Relaxed structures: Pbca HfO2(011) on Pnna BiNbO4(010)

1 cell of HfO2(011) on 2 of BiNbO4(010), with [100] along [001]; the film is strained by +1.0% and −1.1% in the plane and +0.1% along its normal. The learned potential PET-MAD placed the film on the substrate, for up to three pairs of terminations. DFT then relaxed up to 6 Å on each side of the interface, with the rest of the substrate held and the rest of the film rigid, and the same atoms of each slab alone.

The interface (16 Bi, 32 Hf, 16 Nb and 128 O atoms), relaxed in r2SCAN+rVV10:
192
Lattice="4.9798 0 0 0 11.3611 0 0 0 56" pbc="T T F"
Bi 3.579 4.158 7.41
Bi 3.579 9.838 7.41
O 4.368 2.336 7.985
O 4.368 8.016 7.985
O 0.292 5.044 8.129
O 0.292 10.724 8.129
O 2.464 0.698 9.188
O 2.586 3.715 9.205
O 2.464 6.378 9.188
O 2.586 9.396 9.205
Nb 3.707 1.892 9.754
Nb 3.707 7.573 9.754
Nb 1.115 4.854 9.869
Nb 1.115 10.535 9.869
O 4.965 0.695 10.537
O 0.068 3.488 10.509
O 4.965 6.376 10.537
O 0.068 9.169 10.509
O 2.889 2.359 11.524
O 2.889 8.04 11.524
O 2.036 5.189 11.625
O 2.036 10.87 11.625
Bi 1.369 1.42 12.718
Bi 3.611 4.26 12.718
Bi 1.369 7.101 12.718
Bi 3.611 9.941 12.718
O 2.907 0.469 13.872
O 2.073 3.31 13.872
O 2.907 6.15 13.872
O 2.073 8.99 13.872
O 0.025 2.041 14.967
O 4.955 4.881 14.967
O 0.025 7.722 14.967
O 4.955 10.562 14.967
Nb 3.735 0.859 15.636
Nb 1.245 3.699 15.636
Nb 3.735 6.54 15.636
Nb 1.245 9.38 15.636
O 2.465 2.041 16.306
O 2.515 4.881 16.306
O 2.465 7.722 16.306
O 2.515 10.562 16.306
O 4.563 0.469 17.401
O 0.417 3.31 17.401
O 4.563 6.15 17.401
O 0.417 8.99 17.401
Bi 1.121 1.42 18.555
Bi 3.859 4.26 18.555
Bi 1.121 7.101 18.555
Bi 3.859 9.941 18.555
O 4.563 2.371 19.709
O 0.417 5.211 19.709
O 4.563 8.052 19.709
O 0.417 10.892 19.709
O 2.465 0.799 20.803
O 2.515 3.639 20.803
O 2.465 6.48 20.803
O 2.515 9.32 20.803
Nb 3.735 1.981 21.473
Nb 1.245 4.821 21.473
Nb 3.735 7.662 21.473
Nb 1.245 10.502 21.473
O 0.025 0.799 22.143
O 4.955 3.639 22.143
O 0.025 6.48 22.143
O 4.955 9.32 22.143
O 2.907 2.371 23.237
O 2.073 5.211 23.237
O 2.907 8.052 23.237
O 2.073 10.892 23.237
Bi 1.369 1.42 24.391
Bi 3.611 4.26 24.391
Bi 1.369 7.101 24.391
Bi 3.611 9.941 24.391
O 3.065 0.589 25.431
O 1.898 9.088 25.423
O 1.96 3.396 25.528
O 3.025 6.23 25.518
O 4.627 10.209 26.587
O 0.303 7.361 26.8
O 4.69 4.567 26.882
O 0.378 1.65 26.993
Nb 1.121 9.224 27.246
Nb 3.788 0.657 27.27
Nb 1.264 3.662 27.392
Nb 3.763 6.421 27.433
O 2.124 10.74 27.712
O 2.799 2.132 27.777
O 2.703 7.961 27.771
O 2.211 5.162 27.877
O 4.261 0.004 29.122
O 0.313 8.98 29.055
Bi 1.312 0.835 29.309
O 0.962 3.24 29.266
O 4.192 6.288 29.358
Bi 1.376 7.033 29.734
Hf 4.034 9.57 30.638
O 2.193 10.504 30.73
Hf 1.646 3.513 31.176
O 1.046 5.45 31.227
O 0.431 1.758 31.421
O 2.909 7.865 31.431
O 2.834 1.801 31.526
O 0.343 7.968 31.526
O 3.535 4.214 31.733
Hf 4.156 6.157 31.898
O 4.707 10.59 32.179
Hf 1.654 0.295 32.357
Hf 4.142 2.453 32.961
O 0.975 3.566 33.095
Hf 1.608 8.017 33.227
O 2.257 9.927 33.409
O 2.857 6.317 33.56
O 0.345 6.239 33.698
O 2.897 0.987 33.907
O 0.376 0.925 33.977
O 4.742 8.64 34.158
Hf 4.108 10.558 34.274
O 3.506 3.687 34.52
Hf 1.66 4.758 34.578
Hf 4.093 6.987 35.302
O 2.227 8.014 35.317
Hf 1.661 1.137 35.657
O 1.05 3.079 35.728
O 0.409 10.734 35.955
O 2.893 10.701 36.045
O 0.4 5.466 36.148
O 2.894 5.42 36.255
O 3.542 1.739 36.479
Hf 4.152 3.688 36.556
O 4.721 8.139 36.857
Hf 1.611 9.201 36.878
Hf 4.155 0.068 37.625
O 1.044 1.128 37.645
Hf 1.609 5.58 37.948
O 2.222 7.529 38.022
O 2.867 3.846 38.251
O 0.381 3.799 38.357
O 2.873 9.928 38.46
O 0.38 9.88 38.566
O 4.713 6.199 38.793
Hf 4.101 8.149 38.868
O 3.533 1.24 39.171
Hf 1.662 2.298 39.192
Hf 4.1 4.526 39.938
O 2.231 5.588 39.959
O 1.049 0.626 40.335
Hf 1.665 10.041 40.26
O 0.406 8.307 40.564
O 2.893 8.26 40.671
O 0.4 3.026 40.774
O 2.894 2.979 40.881
O 3.542 10.659 41.105
Hf 4.152 1.247 41.182
O 4.721 5.699 41.483
Hf 1.611 6.761 41.504
Hf 4.155 8.989 42.251
O 1.044 10.049 42.271
Hf 1.609 3.139 42.575
O 2.222 5.088 42.648
O 2.867 1.405 42.877
O 0.381 1.358 42.983
O 2.873 7.488 43.086
O 0.38 7.439 43.193
O 4.732 3.76 43.397
Hf 4.1 5.692 43.508
O 3.517 10.109 43.831
Hf 1.687 11.186 43.824
Hf 4.083 2.094 44.521
O 2.322 3.245 44.58
Hf 1.611 7.572 44.862
O 0.969 9.53 44.913
O 0.432 5.839 45.174
O 0.436 0.64 45.433
O 2.908 0.563 45.444
O 2.945 5.981 45.354
Hf 4.218 10.315 45.9
O 4.921 3.176 46.054
O 3.256 8.465 46.107
Hf 1.706 4.417 46.2
O 0.934 7.603 46.88
Hf 4.162 6.491 47.114
Hf 1.545 0.746 47.212
O 2.482 2.578 47.242
O 0.552 10.263 47.506
O 2.973 4.954 47.685
O 3.011 10.72 47.654
O 0.436 4.966 47.804
Hf 2.141 8.894 47.794
Hf 4.247 3.283 47.892
O 0.247 1.663 48.452
O 3.401 7.614 48.593

The strained slab of Pbca HfO2(011) alone (32 Hf and 64 O atoms), relaxed in r2SCAN+rVV10:
96
Lattice="4.9798 0 0 0 11.3611 0 0 0 32" pbc="T T F"
O 2.362 10.586 6.982
O 0.523 5.175 7.12
Hf 1.514 3.557 7.663
O 0.349 1.877 7.764
Hf 3.621 9.306 7.773
O 2.794 1.883 7.882
O 2.748 7.485 7.912
O 0.226 7.932 8.083
O 3.267 4.264 8.341
Hf 4.213 6.093 8.365
Hf 1.607 0.353 8.458
O 4.833 10.601 8.691
Hf 4.059 2.425 9.364
O 0.842 3.665 9.508
O 2.516 9.734 9.468
Hf 1.548 7.885 9.666
O 0.351 6.194 10.139
O 2.86 6.276 10.122
O 2.821 0.861 10.216
O 0.352 1.007 10.395
O 4.789 8.671 10.655
Hf 4.158 10.63 10.706
O 3.444 3.596 10.987
Hf 1.679 4.739 11.039
Hf 4.08 7.008 11.744
O 2.242 8.081 11.739
Hf 1.666 1.152 12.055
O 1.035 3.081 12.172
O 0.427 10.767 12.372
O 2.894 10.709 12.48
O 0.401 5.474 12.583
O 2.895 5.428 12.69
O 3.543 1.747 12.914
Hf 4.153 3.696 12.991
O 4.721 8.147 13.292
Hf 1.612 9.209 13.313
Hf 4.156 0.076 14.06
O 1.045 1.136 14.08
Hf 1.61 5.588 14.384
O 2.223 7.537 14.458
O 2.868 3.854 14.687
O 0.382 3.807 14.793
O 2.874 9.936 14.895
O 0.38 9.888 15.002
O 4.713 6.207 15.228
Hf 4.101 8.157 15.304
O 3.534 1.248 15.606
Hf 1.663 2.306 15.627
Hf 4.101 4.534 16.373
O 2.231 5.596 16.394
Hf 1.666 10.049 16.695
O 1.05 0.633 16.77
O 0.407 8.315 16.999
O 2.894 8.268 17.106
O 0.401 3.034 17.209
O 2.895 2.987 17.316
O 3.543 10.667 17.541
Hf 4.153 1.255 17.617
O 4.721 5.706 17.919
Hf 1.612 6.769 17.939
Hf 4.156 8.996 18.686
O 1.045 10.056 18.706
Hf 1.61 3.147 19.01
O 2.223 5.096 19.084
O 2.868 1.413 19.313
O 0.382 1.366 19.419
O 2.874 7.496 19.521
O 0.38 7.447 19.628
O 4.732 3.768 19.832
Hf 4.101 5.7 19.943
O 3.518 10.117 20.266
Hf 1.688 11.194 20.259
Hf 4.083 2.102 20.956
O 2.323 3.253 21.015
Hf 1.612 7.58 21.297
O 0.97 9.538 21.348
O 0.433 5.847 21.61
O 2.946 5.989 21.79
O 0.436 0.648 21.869
O 2.909 0.571 21.88
Hf 4.219 10.323 22.336
O 4.922 3.184 22.489
O 3.257 8.473 22.542
Hf 1.707 4.425 22.636
O 0.934 7.611 23.315
Hf 4.162 6.499 23.549
Hf 1.546 0.753 23.647
O 2.483 2.586 23.677
O 0.553 10.271 23.941
O 2.973 4.962 24.12
O 3.012 10.728 24.089
O 0.436 4.974 24.239
Hf 2.142 8.901 24.229
Hf 4.248 3.291 24.327
O 0.247 1.671 24.887
O 3.401 7.622 25.028
